Relaxed crystal structures

Hg2CdS3 (Cc), relaxed in r2SCAN:
{"group": "Cc", "cell": {"a": 7.238, "b": 12.536, "c": 7.244, "beta": 109.51}, "sites": [["Hg", "4a", 0.0004, 0.083, -0.0008], ["Hg", "4a", 0.0004, 0.251, 0.4996], ["Cd", "4a", 0.4998, 0.0833, 0.4983], ["S", "4a", 0.3732, 0.4162, 0.1233], ["S", "4a", 0.3769, 0.0817, 0.1261], ["S", "4a", 0.3766, 0.2489, 0.6237]]}
